Relaxed point defects in Ta3N5 (Cmcm)

Each is one defect in a periodic cell, named by the atoms that it adds and removes. Nearby atoms may have rearranged, and its site needn't be the most stable one. Unless it was free, the lattice is the bulk crystal's, which may come from another functional.

One interstitial Mg atom (MgN100Ta60, charge +2), loosely relaxed in r2SCAN:
161
Lattice="5.8091 -5.1302 10.2961 5.8091 -5.1302 -10.2961 13.5545 5.1302 0" pbc="T T T"
Ta 15.486 -1.359 -9.675
N 13.558 -1.965 -9.539
N 6.008 -4.651 -9.038
Mg 7.745 -5.155 -7.721
Ta 13.577 -3.111 -7.722
Ta 9.722 -3.035 -7.723
N 11.644 -2.426 -7.722
N 15.497 -2.423 -7.722
N 6.011 -4.652 -6.406
N 9.478 -4.651 -6.405
N 13.567 -4.641 -6.372
N 15.477 0.493 -6.371
N 21.302 -1.904 -5.973
N 9.688 -1.965 -5.917
N 13.557 -1.965 -5.905
N 17.42 -1.955 -5.912
Ta 7.743 -1.358 -5.761
Ta 11.635 -1.353 -5.757
Ta 15.485 -1.359 -5.768
Ta 9.708 -6.516 -5.729
Ta 19.339 -1.388 -5.73
Ta 13.556 -3.758 -4.529
Ta 17.424 -3.764 -4.527
Ta 5.817 -3.748 -4.526
Ta 9.676 -3.746 -4.522
Ta 15.488 1.375 -4.529
N 3.875 -3.156 -4.396
N 11.615 -3.16 -4.4
N 15.496 -3.158 -4.39
N 7.744 -3.145 -4.387
N 19.374 -3.135 -4.402
N 13.552 1.98 -4.381
N 9.755 -5.597 -3.922
N 13.563 -5.609 -3.92
N 7.746 -0.479 -3.927
N 11.62 -0.478 -3.921
N 15.487 -0.476 -3.925
N 19.295 -0.466 -3.925
N 11.619 -7.841 -2.563
Ta 9.688 -7.138 -2.56
Ta 13.558 -7.141 -2.577
N 5.81 -2.711 -2.584
N 9.68 -2.709 -2.586
N 13.554 -2.697 -2.578
N 17.43 -2.699 -2.578
N 21.304 -2.684 -2.577
Ta 3.879 -2.008 -2.587
Ta 7.749 -2.011 -2.57
Ta 11.625 -2.015 -2.576
Ta 15.495 -2.014 -2.587
Ta 19.362 -2.008 -2.563
N 11.621 2.431 -2.57
N 15.495 2.446 -2.571
Ta 13.552 3.122 -2.584
N 9.672 -5.607 -1.227
N 13.556 -5.609 -1.221
N 17.43 -5.608 -1.227
N 21.297 -5.606 -1.223
N 3.946 -0.467 -1.225
N 7.755 -0.48 -1.227
N 11.624 -0.479 -1.229
N 15.493 -0.469 -1.239
N 19.364 -0.473 -1.23
N 9.683 -8.287 -0.752
N 13.552 -8.275 -0.76
N 7.745 -3.155 -0.761
N 11.617 -3.155 -0.765
N 15.49 -3.143 -0.764
N 19.36 -3.15 -0.767
N 9.686 1.972 -0.758
N 3.869 -3.134 -0.747
N 13.565 1.995 -0.745
Ta 11.625 -8.878 -0.623
Ta 5.817 -3.757 -0.619
Ta 9.682 -3.753 -0.617
Ta 13.552 -3.754 -0.621
Ta 17.426 -3.755 -0.622
Ta 21.296 -3.755 -0.619
Ta 7.746 1.372 -0.619
Ta 11.614 1.367 -0.621
Ta 15.493 1.362 -0.629
Ta 9.657 -6.484 0.612
Ta 13.553 -6.488 0.613
Ta 17.446 -6.483 0.61
Ta 3.9 -1.385 0.582
Ta 7.759 -1.361 0.622
Ta 11.621 -1.365 0.619
Ta 15.488 -1.377 0.608
Ta 19.355 -1.362 0.618
Ta 13.531 3.743 0.582
N 11.606 -7.094 0.77
N 15.498 -7.095 0.768
N 5.821 -1.954 0.765
N 9.688 -1.97 0.758
N 13.554 -1.972 0.758
N 17.422 -1.968 0.756
N 21.288 -1.962 0.757
N 11.611 3.175 0.764
N 15.493 3.228 0.826
N 5.804 -4.638 1.22
N 9.674 -4.641 1.224
N 13.553 -4.645 1.227
N 17.427 -4.638 1.224
N 21.284 -4.637 1.224
N 7.757 0.489 1.224
N 11.621 0.488 1.221
N 15.49 0.484 1.207
N 3.671 0.479 1.257
Ta 11.571 -8.165 2.573
N 9.649 -7.555 2.574
N 13.553 -7.585 2.574
Ta 5.807 -3.11 2.574
Ta 9.679 -3.105 2.574
Ta 13.548 -3.107 2.574
Ta 17.416 -3.107 2.574
Ta 21.267 -3.108 2.574
N 3.875 -2.438 2.574
N 7.749 -2.422 2.574
N 11.619 -2.42 2.574
N 15.487 -2.414 2.574
N 19.35 -2.413 2.574
Ta 11.622 2.015 2.574
Ta 15.491 1.96 2.574
N 13.556 2.692 2.574
N 5.806 -4.639 3.929
N 9.676 -4.641 3.924
N 13.554 -4.645 3.921
N 17.427 -4.638 3.924
N 11.622 0.488 3.928
N 15.491 0.483 3.942
N 11.606 -7.094 4.378
N 5.821 -1.954 4.383
N 9.687 -1.97 4.391
N 13.554 -1.972 4.391
N 17.422 -1.968 4.392
N 21.288 -1.962 4.391
Ta 9.657 -6.484 4.537
Ta 7.757 -1.36 4.527
Ta 11.62 -1.365 4.531
Ta 15.487 -1.378 4.542
Ta 19.354 -1.362 4.531
Ta 5.818 -3.757 5.766
Ta 9.683 -3.753 5.765
Ta 13.553 -3.754 5.769
Ta 17.427 -3.755 5.769
Ta 15.494 1.362 5.776
N 7.746 -3.155 5.91
N 11.618 -3.155 5.914
N 3.869 -3.133 5.896
N 15.49 -3.144 5.913
N 9.672 -5.607 6.376
N 11.624 -0.479 6.378
N 15.493 -0.468 6.387
N 19.363 -0.473 6.378
N 9.68 -2.708 7.734
N 13.554 -2.697 7.727
Ta 11.625 -2.015 7.725
Ta 15.495 -2.014 7.735
N 19.297 -0.466 9.073
N 11.614 -3.16 9.548
Ta 9.675 -3.746 9.669
